Relaxed structures: R-3m B13C2(0001) on Pmc21 InGaN2(010) [wurtzite (10-10)]

2 cells of B13C2(0001) on 3 of InGaN2(010), with [11-20] along [001]; the film is strained by +2.5% and −3.4% in the plane and +0.4% along its normal. The learned potential PET-MAD placed the film on the substrate, for up to three pairs of terminations. DFT then relaxed up to 6 Å on each side of the interface, with the rest of the substrate held and the rest of the film rigid, and the same atoms of each slab alone.

The strained slab of R-3m B13C2(0001) alone (78 B and 12 C atoms), relaxed in r2SCAN+rVV10:
90
Lattice="0 5.4497 0 -10.0234 0 0 0 0 25.6" pbc="T T F"
B -6.589 0.173 7.212
B -1.577 4.962 7.211
B -0.071 0.226 7.689
B -1.554 1.13 7.678
B -6.566 4.005 7.678
B -5.082 4.91 7.69
B -0.082 1.893 7.783
B -5.093 3.242 7.784
C -7.207 1.165 8.197
C -2.195 3.97 8.197
B -8.777 1.129 8.57
B -6.421 2.484 8.589
B -1.409 2.651 8.588
B -3.765 4.006 8.57
B -1.36 5.204 8.894
B -6.371 5.381 8.894
B -4.639 2.526 9.248
B -9.651 2.609 9.247
B -2.214 1.255 9.345
B -7.226 3.881 9.345
B -9.626 5.205 9.341
B -4.614 5.379 9.341
C -3.788 1.247 9.617
C -8.8 3.887 9.617
B -1.016 2.127 10.341
B -6.028 3.008 10.341
B -1.003 0.345 10.426
B -9.43 1.207 10.353
B -4.418 3.928 10.353
B -6.014 4.79 10.427
B -3.84 1.242 11.063
B -8.852 3.89 11.063
B -6.662 0.3 11.705
B -8.234 1.203 11.673
B -6.661 2.084 11.681
B -1.65 3.051 11.682
B -3.223 3.93 11.673
B -1.649 4.834 11.705
C -3.908 1.204 12.479
C -8.919 3.928 12.479
B -5.494 1.209 12.758
B -3.035 2.509 12.76
B -8.039 2.623 12.761
B -0.482 3.934 12.758
B -8.047 5.234 12.76
B -3.027 5.347 12.761
B -8.885 1.201 13.366
B -1.328 2.511 13.365
B -6.333 2.624 13.363
B -3.873 3.925 13.366
B -6.339 5.236 13.365
B -1.321 5.349 13.363
C -0.448 1.204 13.645
C -5.459 3.929 13.645
B -7.723 0.305 14.441
B -7.721 2.105 14.443
B -2.711 3.03 14.441
B -2.709 4.83 14.443
B -6.128 1.206 14.458
B -1.117 3.931 14.458
B -0.565 1.234 15.056
B -5.576 3.959 15.056
B -3.346 0.301 15.776
B -4.947 1.207 15.765
B -3.348 2.112 15.772
B -8.358 3.025 15.776
B -9.959 3.932 15.765
B -8.36 4.837 15.772
C -0.609 1.214 16.499
C -5.621 3.939 16.499
B -2.163 1.211 16.839
B -9.774 2.491 16.828
B -4.763 2.655 16.813
B -7.175 3.935 16.839
B -4.763 5.216 16.828
B -9.775 5.38 16.813
B -5.623 1.211 17.463
B -8.013 2.479 17.464
B -3.001 2.669 17.455
B -0.611 3.936 17.463
B -3.001 5.203 17.464
B -8.013 5.394 17.455
C -7.173 1.213 17.576
C -2.161 3.938 17.576
B -4.356 0.4 18.37
B -2.949 1.216 18.377
B -4.358 2.029 18.359
B -9.368 3.125 18.37
B -7.96 3.941 18.377
B -9.37 4.754 18.359

The interface (78 B, 12 C, 24 Ga, 24 In and 48 N atoms), relaxed in r2SCAN+rVV10:
186
Lattice="0 5.4497 0 -10.0234 0 0 0 0 48" pbc="T T F"
N -8.353 3.511 6.957
N -5.012 3.511 6.957
N -1.671 3.511 6.957
Ga -8.356 5.277 7.323
Ga -5.015 5.277 7.323
Ga -1.673 5.277 7.323
N -6.685 0.595 7.906
N -3.344 0.595 7.906
N -0.003 0.595 7.906
In -6.681 2.744 7.905
In -3.34 2.744 7.905
In 0.001 2.744 7.905
N -6.684 3.261 10.068
N -3.343 3.261 10.068
N -0.002 3.261 10.068
In -6.685 5.421 10.058
In -3.344 5.421 10.058
In -0.003 5.421 10.058
Ga -8.354 2.728 10.97
Ga -5.013 2.728 10.97
Ga -1.671 2.728 10.97
N -8.355 0.78 11.081
N -5.014 0.78 11.081
N -1.673 0.78 11.081
N -8.353 3.499 12.759
N -5.012 3.499 12.759
N -1.671 3.499 12.759
Ga -8.353 5.442 12.858
Ga -5.012 5.442 12.858
Ga -1.671 5.442 12.858
N -6.682 0.553 13.767
N -3.341 0.553 13.767
N 0 0.553 13.767
In -6.682 2.724 13.833
In -3.341 2.724 13.833
In 0 2.724 13.833
N -6.682 3.278 15.922
N -3.341 3.278 15.922
N 0 3.278 15.922
In -6.682 5.449 15.857
In -3.341 5.449 15.857
In 0 5.449 15.857
Ga -8.353 2.717 16.831
Ga -5.012 2.717 16.831
Ga -1.671 2.717 16.831
N -8.353 0.774 16.93
N -5.012 0.774 16.93
N -1.671 0.774 16.93
N -8.353 3.499 18.608
N -5.012 3.499 18.608
N -1.671 3.499 18.608
Ga -8.353 5.442 18.707
Ga -5.012 5.442 18.707
Ga -1.671 5.442 18.707
N -6.682 0.553 19.616
N -3.341 0.553 19.616
N 0 0.553 19.616
In -6.682 2.724 19.681
In -3.341 2.724 19.681
In 0 2.724 19.681
In -6.682 5.449 21.705
In -3.341 5.449 21.705
In 0 5.449 21.705
N -6.682 3.278 21.771
N -3.341 3.278 21.771
N 0 3.278 21.771
Ga -8.353 2.717 22.68
Ga -5.012 2.717 22.68
Ga -1.671 2.717 22.68
N -8.353 0.774 22.779
N -5.012 0.774 22.779
N -1.671 0.774 22.779
N -8.319 3.508 24.437
N -1.668 3.508 24.417
N -5.064 3.499 24.454
Ga -8.316 5.445 24.574
Ga -5.044 5.439 24.554
Ga -1.65 5.435 24.552
N -3.351 0.554 25.387
In -10.011 2.721 25.448
In -3.353 2.71 25.434
N -9.983 0.551 25.477
N -6.674 0.552 25.603
In -6.707 2.745 25.62
In -3.45 5.407 27.416
N -3.345 3.275 27.472
N -0.058 3.283 27.471
In -9.846 5.435 27.557
N -6.777 3.299 27.704
In -6.529 0.025 27.792
N -1.683 0.609 28.348
Ga -1.74 2.727 28.418
Ga -4.908 2.886 28.656
Ga -8.52 3.027 28.673
N -4.76 0.981 28.772
N -8.842 1.025 29.273
B -1.819 0.146 29.609
B -7.506 1.028 29.92
B -4.869 0.429 30.199
B -4.939 4.132 30.289
B -9.771 1.545 30.416
B -1.238 2.491 30.373
B -6.438 5.09 30.362
B -9.753 3.292 30.472
C -7.132 2.232 30.976
C -2.058 5.107 30.951
B -6.298 3.573 31.292
B -3.671 5.055 31.267
B -6.188 1.029 31.396
B -1.174 0.991 31.35
B -1.14 3.872 31.4
B -8.633 2.394 31.493
B -4.474 1.037 31.901
B -4.532 3.638 31.932
B -2.023 2.42 31.954
B -7.064 5.032 32.006
B -9.526 0.968 32.052
B -9.5 3.845 32.083
C -3.627 2.349 32.248
C -8.624 5.139 32.324
B -5.877 0.508 33.043
B -0.89 1.502 33.041
B -5.9 4.141 33.025
B -4.289 5.064 32.992
B -9.345 2.397 33.143
B -0.893 3.313 33.076
B -3.701 2.348 33.708
B -8.683 5.14 33.748
B -3.114 5.093 34.324
B -1.524 0.542 34.367
B -6.524 1.456 34.355
B -8.101 2.367 34.37
B -6.523 3.258 34.353
B -1.528 4.209 34.371
C -3.78 2.369 35.153
C -8.792 5.093 35.153
B -7.919 0.95 35.433
B -2.9 1.063 35.435
B -5.366 2.374 35.431
B -2.908 3.675 35.433
B -7.912 3.788 35.435
B -0.354 5.099 35.431
B -6.212 0.951 36.038
B -1.194 1.065 36.037
B -8.757 2.366 36.039
B -1.2 3.676 36.038
B -6.205 3.789 36.037
B -3.745 5.09 36.039
C -0.32 2.369 36.319
C -5.332 5.094 36.319
B -2.582 0.545 37.117
B -7.595 1.47 37.115
B -6.001 2.371 37.132
B -7.593 3.27 37.117
B -2.584 4.195 37.115
B -0.989 5.096 37.132
B -0.437 2.399 37.73
B -5.449 5.124 37.73
B -8.232 0.552 38.446
B -4.82 2.372 38.439
B -3.221 3.277 38.446
B -9.831 5.097 38.439
B -3.219 1.466 38.45
B -8.23 4.19 38.45
C -0.482 2.379 39.173
C -5.494 5.104 39.173
B -4.635 0.931 39.502
B -9.648 1.095 39.487
B -2.036 2.376 39.513
B -9.647 3.656 39.502
B -4.636 3.82 39.487
B -7.048 5.1 39.513
B -2.874 0.919 40.138
B -7.885 1.109 40.129
B -5.495 2.376 40.137
B -7.885 3.644 40.138
B -2.874 3.834 40.129
B -0.484 5.101 40.137
C -7.045 2.378 40.249
C -2.034 5.103 40.249
B -9.242 0.469 41.033
B -4.229 1.565 41.044
B -4.231 3.194 41.033
B -9.241 4.29 41.044
B -2.821 2.381 41.051
B -7.833 5.106 41.051

The interface (78 B, 12 C, 24 Ga, 24 In and 48 N atoms), relaxed in r2SCAN+rVV10:
186
Lattice="0 5.4497 0 -10.0234 0 0 0 0 48" pbc="T T F"
N -10.022 3.218 6.996
N -6.681 3.218 6.996
N -3.34 3.218 6.996
In -6.683 5.247 7.222
In -3.342 5.247 7.222
In -0.001 5.247 7.222
Ga -8.351 2.714 7.834
Ga -5.01 2.714 7.834
Ga -1.669 2.714 7.834
N -8.354 0.776 8.036
N -5.013 0.776 8.036
N -1.672 0.776 8.036
N -8.353 3.503 9.688
N -5.012 3.503 9.688
N -1.671 3.503 9.688
Ga -8.353 5.433 9.86
Ga -5.011 5.433 9.86
Ga -1.67 5.433 9.86
N -6.682 0.567 10.712
N -3.341 0.567 10.712
N 0 0.567 10.712
In -6.682 2.741 10.757
In -3.341 2.741 10.757
In 0 2.741 10.757
In -6.682 5.449 12.793
In -3.341 5.449 12.793
In 0 5.449 12.793
N -6.682 3.278 12.859
N -3.341 3.278 12.859
N 0 3.278 12.859
Ga -8.353 2.717 13.768
Ga -5.012 2.717 13.768
Ga -1.671 2.717 13.768
N -8.353 0.774 13.867
N -5.012 0.774 13.867
N -1.671 0.774 13.867
N -8.353 3.499 15.545
N -5.012 3.499 15.545
N -1.671 3.499 15.545
Ga -8.353 5.442 15.643
Ga -5.012 5.442 15.643
Ga -1.671 5.442 15.643
N -6.682 0.553 16.552
N -3.341 0.553 16.552
N 0 0.553 16.552
In -6.682 2.724 16.618
In -3.341 2.724 16.618
In 0 2.724 16.618
In -6.682 5.449 18.642
In -3.341 5.449 18.642
In 0 5.449 18.642
N -6.682 3.278 18.708
N -3.341 3.278 18.708
N 0 3.278 18.708
Ga -8.353 2.717 19.617
Ga -5.012 2.717 19.617
Ga -1.671 2.717 19.617
N -8.353 0.774 19.715
N -5.012 0.774 19.715
N -1.671 0.774 19.715
N -8.353 3.499 21.393
N -5.012 3.499 21.393
N -1.671 3.499 21.393
Ga -8.353 5.442 21.492
Ga -5.012 5.442 21.492
Ga -1.671 5.442 21.492
N -6.682 0.553 22.401
N -3.341 0.553 22.401
N 0 0.553 22.401
In -6.682 2.724 22.467
In -3.341 2.724 22.467
In 0 2.724 22.467
In -9.992 0.01 24.512
In -3.348 0.022 24.493
N -3.359 3.313 24.489
N -0.002 3.293 24.53
In -6.686 5.449 24.543
N -6.705 3.267 24.555
Ga -4.985 2.747 25.402
Ga -1.699 2.772 25.402
N -1.656 0.849 25.511
Ga -8.398 2.702 25.456
N -5.004 0.808 25.63
N -8.348 0.753 25.72
N -5.007 3.562 27.127
N -1.796 3.648 27.065
N -8.387 3.439 27.208
Ga -1.711 0.111 27.277
Ga -4.931 0.03 27.422
Ga -8.334 5.363 27.513
In -6.657 2.518 28.078
N -3.254 0.817 28.345
In -3.364 2.995 28.303
In -0.117 3.227 28.405
N -0.174 0.023 28.525
N -6.564 0.321 28.452
B -0.85 0.43 29.818
B -2.65 1.039 29.76
B -6.434 5.084 29.856
B -1.128 2.138 29.999
B -6.333 3.274 30.06
B -7.758 4.059 30.211
C -3.425 3.947 30.669
B -2.608 2.642 30.853
B -5.018 4.069 30.885
B -2.53 5.196 30.914
C -8.462 1.346 30.956
B -7.644 0.073 31.076
B -10.005 1.297 31.051
B -7.61 2.61 31.068
B -5.876 0.046 31.546
B -3.402 1.213 31.462
B -0.845 5.28 31.549
B -5.854 2.629 31.597
B -0.895 2.678 31.62
B -8.484 4.027 31.708
C -4.983 1.319 31.859
C -0.035 3.984 31.92
B -2.276 0.321 32.582
B -2.301 2.14 32.634
B -5.646 4.061 32.624
B -0.655 1.254 32.679
B -7.253 3.117 32.725
B -7.245 4.933 32.698
B -5.022 1.29 33.326
B -0.106 3.991 33.355
B -2.907 3.087 33.947
B -7.909 0.401 33.993
B -9.506 1.28 33.974
B -7.899 2.178 33.997
B -4.484 4.012 33.956
B -2.894 4.896 33.954
C -5.154 1.278 34.763
C -0.142 4.003 34.763
B -6.74 1.283 35.041
B -4.281 2.584 35.043
B -9.285 2.697 35.044
B -1.728 4.008 35.041
B -9.293 5.309 35.043
B -4.274 5.422 35.044
B -0.108 1.275 35.649
B -2.574 2.585 35.648
B -7.579 2.699 35.646
B -5.119 4 35.649
B -7.586 5.31 35.648
B -2.567 5.423 35.646
C -1.694 1.278 35.928
C -6.705 4.003 35.928
B -8.944 0.393 36.712
B -7.379 1.272 36.729
B -8.958 2.171 36.71
B -3.933 3.118 36.712
B -2.368 3.997 36.729
B -3.946 4.896 36.71
B -1.696 1.296 37.347
B -6.707 4.02 37.347
B -4.584 0.391 38.01
B -4.582 2.168 38.008
B -9.596 3.116 38.01
B -9.593 4.893 38.008
B -6.178 1.281 38.084
B -1.166 4.006 38.084
C -1.755 1.284 38.788
C -6.767 4.009 38.788
B -3.327 1.281 39.039
B -8.338 4.005 39.039
B -0.945 2.614 39.133
B -5.954 2.677 39.122
B -5.957 5.338 39.133
B -0.943 5.402 39.122
B -9.191 2.573 39.634
B -4.173 2.719 39.628
B -4.179 5.298 39.634
B -9.185 5.444 39.628
B -6.784 1.286 39.966
B -1.772 4.01 39.966
C -8.407 1.283 40.178
C -3.396 4.007 40.178
B -4.137 1.286 40.529
B -9.149 4.011 40.529
B -5.452 0.317 40.8
B -5.454 2.252 40.794
B -0.44 3.042 40.8
B -0.443 4.977 40.794
B -9.696 1.284 41.043
B -4.684 4.009 41.043

The strained slab of R-3m B13C2(0001) alone (78 B and 12 C atoms), relaxed in r2SCAN+rVV10:
90
Lattice="0 5.4497 0 -10.0234 0 0 0 0 25.6" pbc="T T F"
B -1.281 0.418 7.296
B -2.675 1.224 7.297
B -1.281 2.029 7.302
B -6.293 3.143 7.296
B -7.686 3.949 7.297
B -6.292 4.754 7.302
C -8.472 1.222 8.076
C -3.46 3.947 8.076
B -0.011 1.222 8.2
B -7.63 2.495 8.205
B -2.619 2.673 8.211
B -5.023 3.947 8.2
B -2.618 5.22 8.205
B -7.63 5.398 8.211
B -3.468 1.22 8.835
B -5.883 2.498 8.843
B -8.479 3.946 8.835
B -0.871 5.223 8.843
B -0.87 2.67 8.852
B -5.881 5.395 8.852
C -5.023 1.223 9.166
C -0.012 3.947 9.166
B -2.287 0.309 9.898
B -0.664 1.218 9.904
B -2.287 2.127 9.901
B -7.299 3.035 9.898
B -5.675 3.943 9.904
B -7.298 4.852 9.901
B -5.069 1.235 10.614
B -0.057 3.96 10.614
B -7.922 0.322 11.233
B -9.512 1.217 11.222
B -7.92 2.115 11.232
B -2.91 3.047 11.233
B -4.501 3.942 11.222
B -2.908 4.84 11.232
C -5.171 1.217 12.025
C -0.159 3.942 12.025
B -6.757 1.223 12.303
B -4.298 2.523 12.305
B -9.303 2.636 12.306
B -1.746 3.948 12.303
B -9.31 5.248 12.305
B -4.291 5.361 12.306
B -0.125 1.214 12.911
B -2.591 2.525 12.91
B -7.596 2.638 12.908
B -5.137 3.939 12.911
B -7.603 5.249 12.91
B -2.585 5.363 12.908
C -1.711 1.218 13.191
C -6.723 3.942 13.191
B -8.962 0.333 13.974
B -7.397 1.212 13.991
B -8.975 2.11 13.972
B -3.95 3.057 13.974
B -2.385 3.936 13.991
B -3.964 4.835 13.972
B -1.713 1.235 14.609
B -6.725 3.96 14.609
B -4.601 0.331 15.272
B -6.195 1.22 15.345
B -4.599 2.107 15.27
B -9.613 3.056 15.272
B -1.183 3.945 15.345
B -9.611 4.832 15.27
C -1.773 1.224 16.05
C -6.784 3.949 16.05
B -3.344 1.22 16.301
B -8.356 3.945 16.301
B -5.972 2.616 16.384
B -0.963 2.553 16.395
B -5.974 5.278 16.395
B -0.96 5.341 16.384
B -9.209 2.513 16.896
B -4.191 2.659 16.89
B -4.197 5.238 16.896
B -9.203 5.383 16.89
B -6.801 1.225 17.228
B -1.789 3.95 17.228
C -8.425 1.222 17.44
C -3.413 3.947 17.44
B -4.154 1.225 17.791
B -9.166 3.95 17.791
B -5.469 0.256 18.062
B -5.472 2.192 18.055
B -0.458 2.981 18.062
B -0.46 4.917 18.055
B -9.713 1.223 18.305
B -4.702 3.948 18.305
